Relaxed point defects in Zn6Ga11Al3Ge6N26 (P3)

Each is one defect in a periodic cell, named by the atoms that it adds and removes. Nearby atoms may have rearranged, and its site needn't be the most stable one. Unless it was free, the lattice is the bulk crystal's, which may come from another functional.

C in place of one N atom (Al6CGa22Ge12N51Zn12, charge +1, atomic moments summing to 1.5 μB), loosely relaxed in r2SCAN:
104
Lattice="0 0 10.3492 11.4468 0 0 5.7234 9.9132 0" pbc="T T T"
Ga 11.853 1.757 0.003
Ge 10.992 4.797 0.013
Al 7.966 5.605 0.002
Ge 13.226 7.127 0.016
Ge 10.101 7.907 0.012
Ga 7.052 8.696 0.008
Ga 15.431 9.403 0.012
N 6.559 0.358 1.876
N 11.849 1.763 1.928
N 2.741 4.036 1.879
N 10.933 4.867 1.884
N 7.891 5.496 1.881
N 13.175 7.03 1.883
N 10.198 7.931 1.881
N 7.065 8.714 1.928
N 15.431 9.413 1.93
N 3.55 1.1 2.027
N 8.728 2.522 2.027
N 5.737 3.29 1.965
C 4.885 6.334 2.035
Ga 11.426 6.608 2.535
Ga 1.736 0.553 2.607
Ga 10.13 1.246 2.607
Ge 7.052 1.985 2.599
Ge 3.933 2.815 2.6
Zn 12.326 3.552 2.593
Ga 9.227 4.3 2.596
Ge 6.227 5.101 2.596
Ga 14.522 5.836 2.591
Zn 8.357 7.379 2.585
Ga 5.33 8.223 2.578
Zn 13.653 8.896 2.584
Ga 10.569 9.693 2.59
N 1.734 0.526 4.522
N 10.122 1.231 4.524
N 6.926 1.929 4.467
N 3.938 2.95 4.469
N 9.297 4.429 4.541
N 6.319 5.027 4.478
N 14.388 5.831 4.547
N 5.314 8.149 4.509
N 10.64 9.553 4.536
N 12.315 3.621 4.627
N 11.438 6.604 4.55
N 8.43 7.343 4.626
N 13.59 8.85 4.628
Ga 5.728 3.301 5.114
Al 6.595 0.215 5.172
Zn 3.518 1.038 5.169
Ga 11.854 1.749 5.192
Zn 8.788 2.52 5.173
Al 2.611 4.084 5.173
Ge 10.994 4.793 5.19
Al 7.966 5.602 5.177
Zn 4.858 6.344 5.161
Ge 13.229 7.123 5.191
Ge 10.104 7.904 5.188
Ga 7.052 8.678 5.18
Ga 15.431 9.387 5.183
N 6.559 0.36 7.052
N 11.847 1.765 7.108
N 5.726 3.304 7.143
N 2.757 4.049 7.054
N 10.924 4.875 7.058
N 7.855 5.499 7.058
N 13.204 7.019 7.062
N 10.206 7.926 7.057
N 7.049 8.68 7.104
N 15.441 9.368 7.108
N 3.542 1.093 7.202
N 8.729 2.516 7.204
N 4.898 6.296 7.204
Ga 11.441 6.606 7.708
Ga 1.716 0.53 7.766
Ga 10.132 1.218 7.766
Ge 7.051 1.989 7.773
Ge 3.924 2.807 7.774
Zn 12.323 3.549 7.761
Ga 9.216 4.299 7.765
Ge 6.195 5.105 7.774
Ga 14.551 5.824 7.762
Zn 8.361 7.374 7.763
Ga 5.325 8.156 7.76
Zn 13.653 8.895 7.764
Ga 10.567 9.692 7.764
N 6.926 1.933 9.641
N 3.937 2.952 9.644
N 1.735 0.536 9.688
N 10.121 1.238 9.687
N 9.295 4.433 9.709
N 6.305 5.037 9.651
N 14.397 5.834 9.717
N 11.438 6.606 9.722
N 5.314 8.164 9.703
N 10.639 9.556 9.71
N 12.314 3.627 9.801
N 8.424 7.348 9.803
N 13.591 8.852 9.804
Al 6.594 0.216 10.346
Zn 3.515 1.041 10.343
Zn 8.791 2.524 10.344
Ga 5.726 3.3 10.293
Al 2.609 4.085 10.347
Zn 4.853 6.367 10.319

C in place of one N atom (Al6CGa22Ge12N51Zn12, charge +3), loosely relaxed in r2SCAN:
104
Lattice="0 0 10.3492 11.4468 0 0 5.7234 9.9132 0" pbc="T T T"
Ge 11.006 4.774 0.013
Al 7.984 5.591 0.008
Ge 10.117 7.892 0.005
Ga 7.068 8.661 0.007
N 15.222 9.693 1.834
N 6.54 0.383 1.878
N 11.854 1.737 1.923
N 2.798 4.031 1.872
N 10.941 4.848 1.887
N 7.867 5.503 1.883
N 13.212 7.013 1.883
N 10.25 7.925 1.877
N 7.071 8.626 1.935
N 3.512 1.077 2.032
N 8.716 2.574 2.029
N 5.721 3.311 1.976
C 15.569 8.574 1.997
Ga 11.416 6.57 2.549
Ga 1.695 0.49 2.628
Ge 7.053 2.015 2.616
Ge 3.946 2.772 2.621
Zn 12.337 3.53 2.594
Ga 9.209 4.346 2.611
Ge 6.181 5.141 2.615
Zn 8.455 7.349 2.596
Ga 10.532 9.697 2.603
Ga 10.169 1.518 2.698
Ga 14.385 5.732 2.665
Zn 13.334 8.847 2.691
Ga 5.699 7.678 2.785
N 1.749 0.494 4.528
N 10.138 1.206 4.543
N 6.946 1.91 4.473
N 3.954 2.921 4.479
N 9.32 4.411 4.549
N 6.338 4.99 4.496
N 10.661 9.535 4.539
N 12.338 3.601 4.622
N 14.43 5.806 4.557
N 11.469 6.581 4.552
N 8.461 7.318 4.631
N 5.361 8.058 4.587
N 13.614 8.828 4.646
Ga 5.744 3.273 5.129
Al 6.602 0.21 5.192
Zn 3.526 1.014 5.189
Ga 11.899 1.728 5.205
Zn 8.79 2.515 5.193
Al 2.628 4.037 5.196
Ge 11.017 4.767 5.2
Al 7.988 5.578 5.189
Zn 4.893 6.257 5.249
Ge 13.243 7.095 5.21
Ge 10.13 7.885 5.201
Ga 7.11 8.665 5.225
Ga 15.476 9.35 5.184
N 6.568 0.348 7.061
N 11.885 1.747 7.108
N 2.776 4.022 7.066
N 10.947 4.848 7.065
N 7.878 5.479 7.067
N 13.227 6.988 7.068
N 10.235 7.906 7.064
N 7.093 8.662 7.127
N 15.47 9.352 7.124
N 3.555 1.069 7.214
N 8.74 2.507 7.206
N 5.743 3.273 7.152
N 4.917 6.257 7.259
Ga 10.16 1.247 7.713
Ga 11.452 6.579 7.709
Ga 5.378 8.123 7.725
Zn 13.637 8.878 7.697
Ga 1.738 0.509 7.793
Ge 7.069 1.972 7.783
Ge 3.943 2.777 7.783
Zn 12.341 3.527 7.773
Ga 9.238 4.286 7.773
Ge 6.233 5.058 7.774
Ga 14.558 5.784 7.763
Zn 8.393 7.349 7.774
Ga 10.575 9.672 7.773
N 3.951 2.929 9.65
N 1.736 0.502 9.715
N 10.13 1.263 9.658
N 6.944 1.921 9.653
N 9.31 4.424 9.716
N 6.326 5.006 9.662
N 14.411 5.811 9.738
N 11.46 6.587 9.728
N 5.329 8.121 9.703
N 10.647 9.543 9.717
N 12.329 3.603 9.817
N 8.442 7.329 9.812
N 13.578 8.832 9.786
Ga 15.413 9.395 9.925
Zn 4.864 6.301 10.08
Al 6.589 0.215 10.341
Zn 3.519 1.019 10.345
Ga 11.868 1.732 10.345
Zn 8.793 2.532 10.341
Ga 5.733 3.276 10.302
Al 2.623 4.051 10.337
Ge 13.23 7.101 10.343

C in place of one N atom (Al6CGa22Ge12N51Zn12, atomic moments summing to 0.7 μB), loosely relaxed in r2SCAN:
104
Lattice="0 0 10.3492 11.4468 0 0 5.7234 9.9132 0" pbc="T T T"
Al 6.595 0.215 0.002
Zn 3.509 1.046 0.001
Ga 11.853 1.76 0.003
Al 2.612 4.098 0.006
Ge 10.994 4.8 0.019
Al 7.963 5.609 0.013
Zn 4.881 6.408 0.014
Ge 13.236 7.127 0.026
Ge 10.099 7.908 0.018
Ga 7.042 8.701 0.004
Ga 15.447 9.405 0.004
N 6.555 0.354 1.881
N 11.845 1.773 1.924
N 2.74 4.039 1.885
N 10.925 4.872 1.889
N 7.879 5.485 1.89
N 13.177 7.021 1.893
N 10.197 7.93 1.887
N 7.063 8.707 1.924
N 15.428 9.406 1.923
N 3.544 1.099 2.034
N 8.723 2.518 2.032
N 5.731 3.284 1.973
C 4.875 6.301 2.035
Ga 11.427 6.608 2.539
Ga 1.716 0.548 2.594
Ga 10.131 1.237 2.595
Ge 7.049 1.982 2.602
Ge 3.926 2.815 2.604
Zn 12.323 3.551 2.594
Ga 9.219 4.297 2.599
Ge 6.208 5.101 2.617
Ga 14.536 5.833 2.619
Zn 8.343 7.374 2.583
Ga 5.323 8.208 2.561
Zn 13.657 8.889 2.586
Ga 10.562 9.693 2.595
N 1.73 0.526 4.514
N 10.118 1.227 4.514
N 6.921 1.923 4.472
N 3.935 2.951 4.476
N 9.299 4.425 4.547
N 6.327 5.013 4.498
N 5.312 8.139 4.497
N 10.635 9.553 4.542
N 12.313 3.621 4.633
N 14.377 5.826 4.571
N 11.434 6.605 4.556
N 8.428 7.337 4.629
N 13.583 8.844 4.631
Ga 5.727 3.298 5.126
Al 6.593 0.211 5.176
Zn 3.507 1.038 5.171
Ga 11.848 1.745 5.185
Zn 8.789 2.513 5.173
Al 2.606 4.084 5.184
Ge 10.995 4.792 5.194
Al 7.968 5.596 5.185
Zn 4.86 6.341 5.159
Ge 13.225 7.12 5.202
Ge 10.097 7.901 5.192
Ga 7.047 8.677 5.171
Ga 15.432 9.384 5.174
N 6.556 0.362 7.057
N 11.845 1.769 7.102
N 2.758 4.052 7.064
N 10.919 4.878 7.063
N 7.856 5.501 7.065
N 13.201 7.021 7.073
N 10.207 7.93 7.061
N 7.053 8.684 7.091
N 15.438 9.375 7.093
N 3.542 1.098 7.206
N 8.724 2.519 7.205
N 5.724 3.305 7.152
N 4.9 6.3 7.202
Ga 11.439 6.608 7.717
Ga 1.709 0.531 7.765
Ga 10.131 1.219 7.765
Ge 7.049 1.992 7.78
Ge 3.923 2.811 7.784
Zn 12.321 3.548 7.766
Ga 9.212 4.301 7.774
Ge 6.193 5.114 7.781
Ga 14.56 5.832 7.773
Zn 8.354 7.381 7.767
Ga 5.325 8.172 7.759
Zn 13.659 8.895 7.768
Ga 10.564 9.696 7.77
N 6.922 1.933 9.648
N 1.737 0.542 9.684
N 10.119 1.247 9.684
N 3.937 2.959 9.652
N 9.296 4.44 9.717
N 6.312 5.037 9.652
N 14.404 5.841 9.72
N 11.441 6.611 9.729
N 5.319 8.174 9.672
N 10.638 9.559 9.716
N 12.317 3.637 9.803
N 8.426 7.35 9.807
N 13.592 8.854 9.808
Zn 8.792 2.526 10.348
Ga 5.727 3.311 10.302

C in place of one N atom (Al6CGa22Ge12N51Zn12, charge +2, atomic moments summing to 0.7 μB), loosely relaxed in r2SCAN:
104
Lattice="0 0 10.3492 11.4468 0 0 5.7234 9.9132 0" pbc="T T T"
Ga 11.878 1.765 0.001
Ge 10.995 4.817 0.022
Ge 10.073 7.921 0.017
N 3.468 4.372 1.727
C 4.477 5.433 1.787
N 6.566 0.313 1.879
N 11.889 1.78 1.928
N 10.879 4.905 1.895
N 7.802 5.502 1.878
N 13.079 7.075 1.854
N 10.135 7.951 1.889
N 7.055 8.714 1.922
N 15.411 9.403 1.919
N 3.546 1.132 2.011
N 8.768 2.512 2.031
N 5.866 3.132 1.962
Ga 1.758 0.57 2.62
Ga 10.146 1.254 2.605
Ge 7.129 1.903 2.62
Ge 4.088 2.776 2.608
Ga 9.166 4.315 2.605
Ge 6.198 4.932 2.59
Ga 11.349 6.642 2.555
Zn 8.308 7.371 2.607
Zn 13.633 8.917 2.599
Ga 10.563 9.694 2.592
Zn 12.028 3.51 2.704
Ga 14.41 6.159 2.739
Ga 5.375 8.46 2.674
N 1.735 0.527 4.528
N 10.139 1.223 4.52
N 6.951 1.91 4.483
N 3.947 2.965 4.453
N 9.291 4.432 4.549
N 6.31 5.008 4.459
N 5.302 8.127 4.508
N 10.631 9.562 4.536
N 12.312 3.647 4.639
N 14.366 5.872 4.589
N 11.417 6.622 4.562
N 8.412 7.342 4.633
N 13.586 8.853 4.631
Ga 5.75 3.28 5.131
Al 6.587 0.212 5.188
Zn 3.511 1.041 5.181
Ga 11.86 1.742 5.218
Zn 8.811 2.509 5.193
Al 2.614 4.091 5.168
Ge 10.978 4.817 5.22
Al 7.956 5.602 5.18
Zn 4.888 6.329 5.174
Ge 13.181 7.159 5.241
Ge 10.075 7.921 5.201
Ga 7.049 8.681 5.203
Ga 15.428 9.392 5.209
N 2.759 4.056 7.044
N 6.553 0.356 7.059
N 11.854 1.785 7.126
N 5.732 3.296 7.138
N 10.921 4.877 7.084
N 7.849 5.495 7.059
N 13.176 7.037 7.084
N 10.19 7.938 7.064
N 7.04 8.687 7.112
N 15.447 9.372 7.118
N 3.539 1.099 7.203
N 8.739 2.513 7.214
N 4.903 6.297 7.196
Ga 14.548 5.847 7.726
Ga 11.412 6.619 7.725
Ga 1.714 0.532 7.773
Ga 10.142 1.221 7.782
Ge 7.063 1.98 7.772
Ge 3.93 2.81 7.761
Zn 12.333 3.56 7.793
Ga 9.205 4.297 7.779
Ge 6.191 5.1 7.772
Zn 8.345 7.378 7.766
Ga 5.323 8.157 7.784
Zn 13.656 8.911 7.77
Ga 10.56 9.7 7.774
N 6.951 1.913 9.636
N 3.957 2.959 9.63
N 6.303 5.016 9.648
N 1.738 0.533 9.692
N 10.146 1.243 9.703
N 9.3 4.439 9.727
N 14.369 5.888 9.654
N 11.417 6.625 9.733
N 5.308 8.128 9.725
N 10.635 9.562 9.719
N 8.409 7.348 9.807
N 13.598 8.868 9.801
N 12.367 3.661 9.886
Al 6.596 0.211 10.346
Zn 3.511 1.051 10.321
Zn 8.807 2.519 10.34
Ga 5.76 3.264 10.28
Al 2.685 4.162 10.278
Al 7.951 5.608 10.343
Zn 4.83 6.351 10.291
Ge 13.204 7.151 10.325
Ga 7.04 8.694 10.342
Ga 15.445 9.401 10.337

C in place of one N atom (Al12CGa44Ge24N103Zn24, charge -1), relaxed in r2SCAN:
208
Lattice="-5.7234 -9.9132 -5.1746 -11.4468 0 5.1746 -5.7234 9.9132 -10.3492" pbc="T T T"
N -13.185 -0.54 -13.591
N -11.059 1.758 -13.594
Ga -11.843 -1.746 -12.939
Ga -9.733 0.533 -12.932
Ga -12.768 1.213 -12.927
Zn -10.58 3.538 -12.937
N -15.976 1.928 -11.058
N -11.852 -1.769 -11.014
N -17.977 -0.358 -10.987
N -9.711 0.532 -11.009
N -12.778 1.234 -11.007
N -13.598 4.436 -10.989
N -8.513 5.827 -10.968
N -8.736 -2.569 -10.897
N -15.025 -1.064 -10.895
N -10.58 3.621 -10.895
Al -9.207 -4.307 -10.359
Zn -12.3 -3.558 -10.36
Al -16.297 0.212 -10.353
Zn -19.383 1.048 -10.35
Zn -7.935 1.043 -10.361
Zn -14.105 2.521 -10.355
Al -8.837 4.09 -10.358
Zn -6.573 6.358 -10.399
Ga -10.132 -1.224 -10.349
Ga -13.165 -0.527 -10.345
Ga -11.045 1.748 -10.344
Ge -11.899 4.792 -10.338
Ge -9.656 7.123 -10.335
N -9.32 -4.414 -8.479
N -15.409 -2.904 -8.471
N -18.404 -1.987 -8.468
N -6.957 -1.985 -8.469
N -16.329 0.346 -8.474
N -8.685 4.045 -8.473
N -11.959 4.871 -8.466
N -15.01 5.48 -8.464
N -9.692 7.018 -8.46
N -12.684 7.928 -8.465
N -21.558 -1.227 -8.418
N -10.113 -1.231 -8.428
N -13.174 -0.547 -8.426
N -11.047 1.761 -8.424
N -17.155 3.275 -8.383
N -5.72 3.3 -8.383
N -12.27 -3.618 -8.325
N -19.349 1.093 -8.318
N -7.901 1.092 -8.323
N -14.161 2.508 -8.321
N -6.544 6.297 -8.332
Ga -7.957 -5.607 -7.762
Ge -10.976 -4.805 -7.756
Ga -14.056 -4.09 -7.762
Ga -17.172 -3.306 -7.817
Zn -20.261 -2.531 -7.765
Zn -8.813 -2.533 -7.768
Ga -11.841 -1.748 -7.76
Zn -14.953 -1.024 -7.769
Ga -18.049 -0.217 -7.762
Ga -6.6 -0.219 -7.759
Ga -9.733 0.527 -7.761
Ga -12.759 1.21 -7.759
Ge -15.843 1.985 -7.758
Ge -18.966 2.819 -7.761
Ge -7.519 2.807 -7.754
Zn -10.565 3.539 -7.766
Ga -13.674 4.295 -7.76
Ge -16.711 5.138 -7.757
Ge -5.252 5.112 -7.76
Ga -8.331 5.827 -7.771
Ga -11.453 6.606 -7.814
Zn -14.558 7.374 -7.769
Zn -9.239 8.894 -7.762
N -10.858 -4.887 -5.889
N -15.969 1.923 -5.885
N -4.524 1.928 -5.885
N -7.507 2.95 -5.883
N -18.954 2.951 -5.884
N -16.557 5.011 -5.865
N -5.132 5.026 -5.886
N -7.054 -8.666 -5.831
N -7.878 -5.474 -5.819
N -14.213 -4.082 -5.818
N -17.169 -3.305 -5.802
N -5.731 -3.304 -5.799
N -11.852 -1.769 -5.841
N -17.974 -0.359 -5.814
N -6.527 -0.357 -5.813
N -9.708 0.532 -5.842
N -12.77 1.234 -5.84
N -13.587 4.43 -5.81
N -8.488 5.83 -5.818
N -11.446 6.607 -5.797
N -17.572 8.172 -5.816
N -8.741 -2.567 -5.73
N -15.024 -1.064 -5.729
N -10.571 3.625 -5.723
N -14.463 7.344 -5.719
Zn -8.38 -7.389 -5.178
Ga -11.445 -6.611 -5.235
Al -14.558 -5.823 -5.18
Ge -17.619 -5.117 -5.166
Ge -6.178 -5.118 -5.164
Al -9.21 -4.304 -5.184
Zn -12.3 -3.557 -5.181
Ge -15.374 -2.789 -5.167
Ge -18.512 -2.007 -5.165
Ge -7.07 -2.009 -5.163
Ga -10.131 -1.224 -5.174
Ga -13.164 -0.525 -5.174
Al -16.293 0.212 -5.182
Al -4.844 0.21 -5.177
Zn -7.935 1.035 -5.181
Ga -11.04 1.746 -5.17
Zn -14.101 2.516 -5.187
Ga -17.162 3.308 -5.242
Ga -5.719 3.303 -5.238
Al -8.832 4.09 -5.183
Ge -11.893 4.793 -5.164
Al -14.927 5.601 -5.178
Ge -9.651 7.121 -5.168
Ge -12.795 7.905 -5.165
Ga -15.857 8.697 -5.168
N -10.616 -9.551 -3.3
N -14.41 -5.858 -3.305
N -17.698 -5.029 -3.297
N -6.259 -5.036 -3.294
N -9.317 -4.41 -3.31
N -15.414 -2.894 -3.301
N -3.993 -2.897 -3.291
N -6.973 -1.983 -3.293
N -10.114 -1.225 -3.259
N -13.18 -0.537 -3.259
N -16.333 0.359 -3.301
N -4.89 0.361 -3.299
N -11.046 1.764 -3.253
N -8.685 4.049 -3.303
N -11.968 4.876 -3.292
N -15.033 5.498 -3.293
N -11.446 -6.609 -3.216
N -12.271 -3.614 -3.155
N -14.165 2.517 -3.15
N -5.722 3.302 -3.214
N -8.448 -7.392 -3.145
N -7.902 1.094 -3.149
N -2.724 2.528 -3.15
Ge -10.122 -7.922 -2.576
Ge -13.245 -7.096 -2.574
Zn -16.291 -6.357 -2.584
Ga -7.964 -5.606 -2.583
Ge -10.973 -4.801 -2.583
Ga -14.06 -4.082 -2.585
Ga -17.17 -3.304 -2.635
Ga -5.736 -3.306 -2.638
Zn -8.825 -2.531 -2.583
Ga -11.843 -1.741 -2.59
Zn -14.951 -1.021 -2.585
Zn -3.491 -1.032 -2.595
Ga -6.603 -0.222 -2.581
Ga -9.735 0.527 -2.58
Ga -12.757 1.212 -2.582
Ge -15.84 1.99 -2.58
Ge -4.392 1.988 -2.578
Ge -7.522 2.806 -2.58
Zn -10.569 3.54 -2.591
Ga -13.678 4.299 -2.587
N -15.431 -9.369 -0.657
N -13.231 -6.952 -0.708
N -10.839 -4.895 -0.733
N -14.236 -4.082 -0.661
N -11.853 -1.755 -0.688
N -9.712 0.535 -0.664
N -12.773 1.238 -0.666
N -4.528 1.929 -0.709
N -7.509 2.954 -0.713
N -5.734 -3.306 -0.62
N -6.533 -0.357 -0.636
N -10.574 3.63 -0.552
N -13.595 4.436 -0.64
N -16.303 -6.282 -0.547
N -8.746 -2.568 -0.546
N -15.023 -1.063 -0.548
N -3.58 -1.062 -0.547
Ga -16.768 -8.161 0.011
Ga -11.442 -6.596 -0.05
Al -14.559 -5.814 0.004
Al -9.213 -4.309 0.009
Zn -12.295 -3.547 0.026
Ge -15.373 -2.792 0.018
Ge -7.076 -2.01 0.014
Ga -10.146 -1.223 0.018
Ga -13.157 -0.528 0.016
Ga -1.718 -0.519 0.009
Al -4.85 0.209 -0.005
Zn -7.941 1.037 -0.001
Ga -11.043 1.748 0.009
Zn -14.098 2.515 -0.008
N -14.446 -5.885 1.88
N -10.103 -1.199 1.931
N -13.174 -0.506 1.929
N -11.046 1.783 1.926
C -12.283 -3.591 2.003
N -7.899 1.105 2.028
Ga -14.038 -4.08 2.585
Ga -11.85 -1.769 2.588
Ga -6.611 -0.217 2.591
Ga -9.735 0.541 2.597
Ga -12.756 1.225 2.598
